Relaxed surfaces of CdZnNF3H2 (P21)

Miller indices refer to the conventional cell with roughly a = 6.4 Å, b = 7.8 Å, c = 8.6 Å, beta = 90.3°. A slab's termination, or an adsorbate's site, needn't be the most stable one. Unless it was free, the lattice is the bulk crystal's, which may come from another functional.

A (012) slab (12 Cd, 36 F, 24 H, 12 N and 12 Zn atoms), relaxed in r2SCAN with the first 32 atoms held:
96
Lattice="6.369 0 0 -0.0067 17.2194 0 0 0 24.6896" pbc="T T F"
F 5.051 4.18 10.883
F 1.252 17.146 10.933
F 1.325 8.415 11.006
F 5.117 12.79 11.025
F 2.138 14.215 11.716
F 4.237 1.252 11.801
Zn 2.298 1.39 11.827
F 4.441 10.113 11.835
Zn 4.077 14.308 11.821
F 1.935 5.763 11.914
Cd 4.102 5.926 11.944
Cd 2.274 10.222 11.959
H 1.6 3.777 12.172
H 4.737 16.641 12.305
H 5.103 8.336 12.371
H 1.307 12.586 12.388
Cd 5.579 2.777 12.589
N 1.357 2.888 12.606
Cd 0.797 15.674 12.619
Zn 0.927 7.233 12.686
Zn 5.448 11.53 12.698
N 5.019 15.746 12.706
N 5.382 7.446 12.783
N 0.994 11.723 12.832
F 2.159 0.052 13.434
F 4.087 12.855 13.376
F 4.223 4.296 13.54
F 2.289 8.494 13.474
H 1.639 3.004 13.579
H 4.775 15.831 13.69
H 5.068 7.509 13.751
H 1.273 11.828 13.807
F 4.765 14.938 7.247
F 1.393 10.765 7.29
F 1.501 2.011 7.361
F 5.054 6.465 7.409
F 2.213 7.795 8.004
F 4.36 3.711 8.114
F 4.141 12.02 8.102
F 2.021 16.54 8.226
Zn 4.089 7.812 8.343
Zn 2.243 12.127 8.295
H 1.541 14.537 8.261
Cd 4.163 16.644 8.331
Cd 2.232 3.719 8.382
H 4.758 10.205 8.423
H 5.155 1.88 8.47
H 1.281 6.143 8.54
Zn 0.977 0.79 8.846
Cd 0.819 9.237 8.784
Cd 5.515 13.542 8.757
N 1.3 13.715 8.813
Zn 5.429 5.105 8.86
N 5.04 9.368 8.936
N 5.427 1.036 8.976
N 0.972 5.316 9.052
F 4.053 6.365 9.772
F 2.101 10.816 9.846
H 1.583 13.96 9.76
H 5.111 1.195 9.93
F 2.274 2.034 9.885
H 4.809 9.583 9.904
H 1.249 5.49 10.017
F 4.274 15.063 9.954
F 5.056 10.661 14.52
F 1.23 6.429 14.57
F 1.329 14.871 14.643
F 5.164 2.062 14.679
Zn 4.004 3.525 15.477
Zn 2.388 7.807 15.495
F 2.065 3.461 15.56
F 4.331 7.733 15.633
Cd 4.032 12.359 15.613
Cd 2.319 16.671 15.623
F 1.856 12.206 15.824
F 4.497 16.528 15.757
Cd 0.716 5.059 16.195
Cd 5.659 9.382 16.187
Zn 5.481 0.904 16.259
Zn 0.877 13.822 16.257
H 1.778 10.105 16.356
H 1.406 1.733 16.526
H 4.577 5.725 16.489
N 1.393 9.172 16.5
H 4.98 14.696 16.49
N 5.006 4.803 16.581
N 5.366 13.764 16.644
N 0.976 0.822 16.69
F 4.02 1.942 16.934
F 2.262 6.321 16.949
F 4.212 10.665 17.087
F 2.209 14.921 17.093
H 4.847 4.531 17.546
H 1.577 8.968 17.478
H 5.195 13.567 17.625
H 1.143 0.619 17.671

A (001) slab (8 Cd, 24 F, 16 H, 8 N and 8 Zn atoms), relaxed in r2SCAN:
64
Lattice="6.369 0 0 0 7.4906 0 0 0 30.8864" pbc="T T F"
H 5.47 4.036 6.484
N 5.472 4.018 7.498
H 5.097 4.919 7.788
F 1.858 2.108 7.922
F 4.779 0.592 8.022
Cd 3.956 2.601 8.207
Zn 0.846 3.709 8.212
F 2.523 4.707 8.27
H 1.535 0.37 9.054
N 1.293 7.386 9.923
Cd 5.482 0.007 10.02
F 0.906 4.118 10.143
Zn 2.279 5.717 10.11
F 4.221 5.712 10.17
F 4.238 1.942 10.292
H 1.625 0.529 10.651
H 4.707 4.409 11.618
F 2.083 1.949 12.161
F 2.142 5.365 12.155
F 5.087 0.429 12.275
Zn 4.016 2.147 12.327
Cd 0.711 3.625 12.36
N 4.951 3.832 12.423
H 4.724 4.407 13.229
H 1.301 0.844 13.524
Zn 5.439 0.121 14.336
N 0.988 0.331 14.348
F 4.049 1.582 14.349
Cd 2.257 6.076 14.346
F 4.423 5.961 14.356
F 1.306 4.054 14.487
H 1.284 0.911 15.133
H 5.105 4.657 15.754
F 5.083 0.308 16.4
F 1.966 2.215 16.531
Cd 4.132 2.331 16.54
N 5.401 4.076 16.538
F 2.341 5.328 16.537
Zn 0.95 3.866 16.551
H 5.088 4.589 17.362
H 1.665 0.662 17.658
N 1.438 0.086 18.464
Cd 5.678 7.371 18.527
F 1.302 4.174 18.611
Zn 2.373 5.892 18.559
F 4.247 1.62 18.732
F 4.306 5.694 18.726
H 1.682 0.663 19.269
H 4.764 4.274 20.236
F 2.151 5.687 20.594
F 5.483 0.373 20.743
F 2.168 1.967 20.716
Zn 4.11 1.972 20.777
Cd 0.907 3.752 20.866
N 5.096 3.641 20.964
H 4.854 4.116 21.832
F 3.866 0.962 22.616
Cd 2.433 6.347 22.679
Zn 5.543 7.455 22.674
F 1.61 4.338 22.865
F 4.531 5.853 22.965
H 1.292 1.173 23.098
N 0.917 0.273 23.388
H 0.919 0.291 24.402

A (100) slab (8 Cd, 24 F, 16 H, 8 N and 8 Zn atoms), relaxed in r2SCAN:
64
Lattice="7.4906 0 0 0 8.4896 0 0 0 25.334" pbc="T T F"
F 5.378 7.434 7.382
F 1.469 3.04 7.466
F 1.477 7.478 7.515
H 4.212 0.205 7.796
Zn 1.865 0.991 7.773
H 4.218 1.84 7.791
F 5.602 3.047 7.808
Cd 2.08 5.27 7.839
H 4.526 6.067 8.016
N 3.704 1.029 8.142
H 4.566 4.422 8.118
F 0.009 5.196 8.248
F 0.103 1.071 8.475
N 4.079 5.257 8.466
Zn 7.241 3.15 8.649
Cd 6.93 7.37 8.723
Cd 4.011 1.121 10.267
Zn 4.149 5.312 10.392
N 0.361 3.237 10.497
H 0.942 2.436 10.741
H 0.952 4.043 10.687
F 4.435 7.388 10.691
N 0.108 7.364 10.775
F 4.277 3.28 10.888
H 0.705 6.559 10.946
H 0.72 8.164 10.924
F 2.356 5.383 11.225
F 2.161 1.024 11.494
F 5.636 1.017 11.771
F 5.473 5.385 11.879
Zn 6.051 7.454 11.925
Cd 6.277 3.218 11.963
Zn 2.305 1.05 13.409
Cd 2.532 5.287 13.371
F 1.728 3.119 13.455
F 1.89 7.487 13.563
F 5.906 7.48 13.84
F 6.101 3.122 14.109
H 4.465 0.34 14.41
H 4.45 1.946 14.388
F 0.532 5.224 14.446
F 0.69 1.117 14.643
N 3.854 1.141 14.559
H 4.698 4.462 14.647
H 4.687 6.069 14.593
N 4.106 5.268 14.837
Zn 0.404 3.192 14.942
Cd 0.266 7.383 15.067
Cd 3.184 1.134 16.611
Zn 3.496 5.354 16.685
N 0.333 3.248 16.868
F 3.849 7.433 16.859
F 3.754 3.309 17.086
H 0.821 4.083 17.216
N 7.449 7.476 17.192
H 0.781 2.437 17.318
Cd 5.825 3.235 17.495
F 1.857 5.458 17.526
H 0.473 6.665 17.543
H 0.467 8.299 17.538
Zn 5.611 7.514 17.561
F 5.223 1.027 17.819
F 5.214 5.465 17.868
F 1.633 1.071 17.952

A (011) slab (8 Cd, 24 F, 16 H, 8 N and 8 Zn atoms), relaxed in r2SCAN with the first 31 atoms held:
64
Lattice="6.369 0 0 -0.0067 11.3217 0 0 0 26.8112" pbc="T T F"
H 1.632 5.591 10.911
F 4.216 6.825 11.296
Zn 0.921 9.879 11.446
H 5.096 11.025 11.509
F 4.441 1.558 11.581
N 5.375 10.05 11.608
Cd 2.274 1.621 11.734
F 5.117 4.353 11.688
H 5.062 9.793 12.543
F 2.282 10.815 12.603
F 2.138 5.475 12.807
Zn 5.448 2.616 12.86
H 1.307 3.715 12.911
Zn 4.077 5.529 12.936
N 0.994 2.755 13.049
F 1.252 8.501 13.023
F 4.087 3.647 13.932
H 1.273 2.536 14.004
Cd 0.797 6.559 14.137
N 5.019 6.599 14.242
H 4.737 7.575 14.155
F 4.231 9.471 14.276
Zn 2.292 9.593 14.345
F 5.051 1.216 14.363
H 4.775 6.358 15.2
F 2.153 7.804 15.428
H 1.6 0.414 15.45
Cd 5.572 10.655 15.518
N 1.35 10.755 15.57
F 1.935 2.376 15.854
F 1.325 5.179 15.861
F 2.17 0.72 7.212
F 1.307 3.668 7.497
Zn 3.826 0.656 8.038
Cd 0.752 1.734 8.441
H 4.748 2.906 8.382
F 4.173 10.223 8.426
F 4.154 4.626 8.569
N 5.006 1.969 8.697
F 4.939 7.507 8.716
Zn 2.271 4.604 8.823
H 4.846 1.985 9.704
Cd 5.567 5.76 9.757
F 2.198 2.847 9.888
H 1.615 6.809 9.854
N 1.345 5.832 9.966
F 1.261 0.319 10.249
Cd 4.196 8.876 10.162
F 2.009 8.787 10.349
Cd 4.128 2.46 15.907
H 1.687 10.558 16.509
F 4.287 0.457 16.881
Zn 0.99 3.591 16.988
Cd 2.844 6.344 17.021
F 5.126 8.853 16.965
N 5.551 3.211 17.446
F 4.959 6.139 17.476
Zn 6.224 7.569 17.615
H 5.111 4.006 17.899
F 2.531 4.305 17.953
H 5.472 2.431 18.093
N 1.505 7.372 18.49
H 1.89 8.263 18.782
H 1.448 6.788 19.317
